Relaxed structures: Fm-3m CaS(100) on R-3m Sr2NI(10-11)

8 cells of CaS(100) on 4 of Sr2NI(10-11), with [01-1] along [1-210]; the film is strained by −0.4% and −3.0% in the plane and +0.8% along its normal. The learned potential PET-MAD placed the film on the substrate, for up to three pairs of terminations. DFT then relaxed up to 6 Å on each side of the interface, with the rest of the substrate held and the rest of the film rigid, and the same atoms of each slab alone.

The interface (56 Ca, 24 I, 24 N, 56 S and 48 Sr atoms), relaxed in r2SCAN+rVV10:
208
Lattice="8.0054 0 0 -4.0027 15.5958 0 0 0 56" pbc="T T F"
I 0.003 1.521 7.527
I -1.998 9.319 7.527
Sr 1.929 3.887 8.949
Sr 6.087 3.882 8.937
Sr -0.072 11.685 8.949
Sr 4.086 11.68 8.937
N 4.007 5.041 9.966
N -0.005 5.079 10.002
N 2.006 12.838 9.966
N -2.006 12.877 10.002
Sr 5.997 6.699 10.61
Sr 3.996 14.497 10.61
Sr 2.013 6.632 10.763
Sr 0.011 14.43 10.763
I 2.025 1.534 11.33
I 5.985 1.534 11.327
I 0.023 9.332 11.33
I 3.984 9.332 11.327
Sr 4.03 4.242 12.307
Sr -0.025 4.256 12.335
Sr 2.028 12.04 12.307
Sr -2.026 12.054 12.335
N 1.999 5.767 13.224
N 6.004 5.765 13.235
N -0.002 13.565 13.224
N 4.002 13.563 13.235
Sr 0 7.214 14.131
Sr 4.003 7.214 14.131
Sr -2.001 15.012 14.131
Sr 2.001 15.012 14.131
I 0 2.101 14.897
I 4.003 2.101 14.897
I -2.001 9.899 14.897
I 2.001 9.899 14.897
Sr 2.001 4.786 15.663
Sr 6.004 4.786 15.663
Sr 0 12.584 15.663
Sr 4.003 12.584 15.663
N 0 6.257 16.611
N 4.003 6.257 16.611
N -2.001 14.055 16.611
N 2.001 14.055 16.611
Sr 2.001 7.728 17.559
Sr 6.004 7.728 17.559
Sr 0 15.526 17.559
Sr 4.003 15.526 17.559
I 2.001 2.615 18.326
I 6.004 2.615 18.326
I 0 10.413 18.326
I 4.003 10.413 18.326
Sr 0 5.299 19.092
Sr 4.003 5.299 19.092
Sr -2.001 13.097 19.092
Sr 2.001 13.097 19.092
N 2.001 6.771 20.04
N 6.004 6.771 20.04
N 0 14.568 20.04
N 4.003 14.568 20.04
Sr 2.001 0.444 20.987
Sr 6.004 0.444 20.987
Sr 0 8.242 20.987
Sr 4.003 8.242 20.987
I 0 3.128 21.754
I 4.003 3.128 21.754
I -2.001 10.926 21.754
I 2.001 10.926 21.754
Sr 2.001 5.813 22.52
Sr 6.004 5.813 22.52
Sr 0 13.611 22.52
Sr 4.003 13.611 22.52
N 0.034 7.26 23.428
N 4.041 7.267 23.437
N -2.039 15.061 23.426
N 1.971 15.062 23.441
Sr -1.911 8.79 24.349
Sr -0.069 0.984 24.357
Sr 3.908 0.994 24.357
Sr 2.086 8.784 24.362
I 5.932 3.641 25.193
I 0.079 11.439 25.19
I 2.035 3.66 25.363
I 3.974 11.459 25.367
Sr 0.06 6.341 25.94
Sr 4.079 6.38 25.911
Sr 1.921 14.173 25.905
Sr -2.049 14.145 25.953
N 7.816 0.126 26.697
N 3.81 0.178 26.696
N -1.811 7.938 26.685
N 2.212 7.961 26.702
Sr 1.668 1.289 27.816
Sr 5.764 1.314 27.786
Sr 0.252 9.098 27.784
Sr 4.35 9.097 27.814
I -0.318 4.014 28.459
I -1.654 11.811 28.461
S 0.989 9.198 31.044
S 1.095 1.367 31.132
S 5.054 1.4 31.054
S 4.973 9.164 31.142
Ca 7.062 3.386 31.347
S 4.997 5.297 31.333
Ca -1.001 7.187 31.323
Ca -1.009 11.184 31.348
S 1.063 13.094 31.335
Ca -0.943 14.978 31.317
Ca 3.028 3.385 31.396
Ca 2.991 7.219 31.365
Ca 3.03 11.183 31.395
Ca 3.055 15.025 31.366
S 1.061 5.332 31.491
S -3.018 13.132 31.49
Ca 1.039 1.393 34.132
Ca 5.038 1.401 34.138
S -0.986 7.266 34.147
Ca 1.012 9.194 34.135
Ca 5.023 9.197 34.136
S -0.956 15.062 34.15
S 3.038 3.33 34.173
S 7.034 3.333 34.167
Ca 1.027 5.305 34.207
Ca 5.028 5.303 34.156
S 3.025 7.274 34.176
S -0.975 11.133 34.168
S 3.015 11.126 34.171
Ca -2.976 13.106 34.205
Ca 1.029 13.099 34.157
S 3.024 15.074 34.172
S 1.027 1.402 37.014
S 5.029 1.402 37.014
Ca 3.028 3.352 37.014
Ca 7.031 3.352 37.014
S 1.027 5.301 37.014
S 5.029 5.301 37.014
Ca -0.975 7.251 37.014
Ca 3.028 7.251 37.014
S 1.027 9.2 37.014
S 5.029 9.2 37.014
Ca -0.975 11.149 37.014
Ca 3.028 11.149 37.014
S -2.976 13.099 37.014
S 1.027 13.099 37.014
Ca -0.975 15.048 37.014
Ca 3.028 15.048 37.014
Ca 1.027 1.402 39.88
Ca 5.029 1.402 39.88
S 3.028 3.352 39.88
S 7.031 3.352 39.88
Ca 1.027 5.301 39.88
Ca 5.029 5.301 39.88
S -0.975 7.251 39.88
S 3.028 7.251 39.88
Ca 1.027 9.2 39.88
Ca 5.029 9.2 39.88
S -0.975 11.149 39.88
S 3.028 11.149 39.88
Ca -2.976 13.099 39.88
Ca 1.027 13.099 39.88
S -0.975 15.048 39.88
S 3.028 15.048 39.88
S 1.027 1.402 42.745
S 5.029 1.402 42.745
Ca 3.028 3.352 42.745
Ca 7.031 3.352 42.745
S 1.027 5.301 42.745
S 5.029 5.301 42.745
Ca -0.975 7.251 42.745
Ca 3.028 7.251 42.745
S 1.027 9.2 42.745
S 5.029 9.2 42.745
Ca -0.975 11.149 42.745
Ca 3.028 11.149 42.745
S -2.976 13.099 42.745
S 1.027 13.099 42.745
Ca -0.975 15.048 42.745
Ca 3.028 15.048 42.745
Ca 1.032 1.404 45.615
Ca 5.034 1.404 45.615
S 3.031 3.353 45.584
S 7.034 3.353 45.584
Ca 1.032 5.303 45.615
Ca 5.034 5.303 45.615
S -0.972 7.252 45.584
S 3.031 7.252 45.584
Ca 1.032 9.202 45.615
Ca 5.034 9.202 45.615
S -0.972 11.151 45.584
S 3.031 11.151 45.584
Ca -2.971 13.101 45.615
Ca 1.032 13.101 45.615
S -0.972 15.05 45.584
S 3.031 15.05 45.584
Ca 3.031 3.351 48.396
Ca 7.034 3.351 48.396
Ca -0.972 7.25 48.396
Ca 3.031 7.25 48.396
Ca -0.971 11.149 48.396
Ca 3.031 11.149 48.396
Ca -0.971 15.047 48.396
Ca 3.031 15.047 48.396
S 1.03 1.402 48.48
S 5.033 1.402 48.48
S 1.03 5.301 48.48
S 5.033 5.301 48.48
S 1.03 9.2 48.48
S 5.033 9.2 48.48
S -2.973 13.098 48.48
S 1.03 13.098 48.48

The strained slab of Fm-3m CaS(100) alone (56 Ca and 56 S atoms), relaxed in r2SCAN+rVV10:
112
Lattice="8.0054 0 0 -4.0027 15.5958 0 0 0 30.24" pbc="T T F"
S 1.032 1.403 6.521
S 5.034 1.403 6.521
S 1.032 5.301 6.521
S 5.034 5.302 6.521
S 1.032 9.201 6.521
S 5.034 9.201 6.521
S -2.971 13.1 6.521
S 1.032 13.1 6.521
Ca 3.033 3.352 6.616
Ca 7.036 3.352 6.616
Ca -0.969 7.251 6.616
Ca 3.033 7.251 6.616
Ca 3.033 11.15 6.616
Ca -0.97 11.15 6.616
Ca -0.97 15.049 6.616
Ca 3.033 15.049 6.616
Ca 1.031 1.403 9.389
Ca 5.034 1.403 9.389
S 3.033 3.353 9.411
S 7.035 3.353 9.411
Ca 1.031 5.302 9.389
Ca 5.034 5.302 9.389
S -0.97 7.252 9.411
S 3.033 7.252 9.411
Ca 1.031 9.201 9.389
Ca 5.034 9.201 9.389
S -0.97 11.151 9.411
S 3.033 11.151 9.411
Ca -2.971 13.1 9.389
Ca 1.031 13.1 9.389
S -0.97 15.05 9.411
S 3.033 15.05 9.411
S 1.031 1.404 12.254
S 5.034 1.404 12.254
Ca 3.033 3.353 12.254
Ca 7.035 3.353 12.254
S 1.031 5.303 12.254
S 5.034 5.303 12.254
Ca -0.97 7.252 12.254
Ca 3.033 7.252 12.254
S 1.031 9.202 12.254
S 5.034 9.202 12.254
Ca -0.97 11.151 12.254
Ca 3.033 11.151 12.254
S -2.971 13.101 12.254
S 1.031 13.101 12.254
Ca -0.97 15.05 12.254
Ca 3.033 15.05 12.254
Ca 1.031 1.404 15.119
Ca 5.034 1.404 15.119
S 3.033 3.353 15.119
S 7.035 3.353 15.119
Ca 1.031 5.303 15.119
Ca 5.034 5.303 15.119
S -0.97 7.252 15.119
S 3.033 7.252 15.119
Ca 1.031 9.202 15.119
Ca 5.034 9.202 15.119
S -0.97 11.151 15.119
S 3.033 11.151 15.119
Ca -2.971 13.101 15.119
Ca 1.031 13.101 15.119
S -0.97 15.05 15.119
S 3.033 15.05 15.119
S 1.031 1.404 17.984
S 5.034 1.404 17.984
Ca 3.033 3.353 17.984
Ca 7.035 3.353 17.984
S 1.031 5.303 17.984
S 5.034 5.303 17.984
Ca -0.97 7.252 17.984
Ca 3.033 7.252 17.984
S 1.031 9.202 17.984
S 5.034 9.202 17.984
Ca -0.97 11.151 17.984
Ca 3.033 11.151 17.984
S -2.971 13.101 17.984
S 1.031 13.101 17.984
Ca -0.97 15.05 17.984
Ca 3.033 15.05 17.984
S 3.035 3.355 20.824
S 7.038 3.355 20.824
S -0.967 7.254 20.824
S 3.035 7.254 20.824
S -0.967 11.152 20.824
S 3.035 11.152 20.824
S -0.967 15.051 20.824
S 3.036 15.051 20.824
Ca 1.036 1.406 20.855
Ca 5.039 1.406 20.855
Ca 1.036 5.305 20.855
Ca 5.039 5.305 20.855
Ca 1.036 9.204 20.855
Ca 5.039 9.204 20.855
Ca -2.966 13.103 20.855
Ca 1.036 13.103 20.855
Ca 3.036 3.353 23.635
Ca 7.038 3.353 23.635
Ca -0.967 7.251 23.635
Ca 3.036 7.251 23.635
Ca -0.967 11.15 23.635
Ca 3.036 11.15 23.635
Ca -0.967 15.049 23.635
Ca 3.036 15.049 23.635
S 1.034 1.403 23.719
S 5.037 1.403 23.719
S 1.034 5.302 23.719
S 5.037 5.302 23.719
S 1.034 9.201 23.719
S 5.037 9.201 23.719
S -2.968 13.1 23.719
S 1.035 13.1 23.719
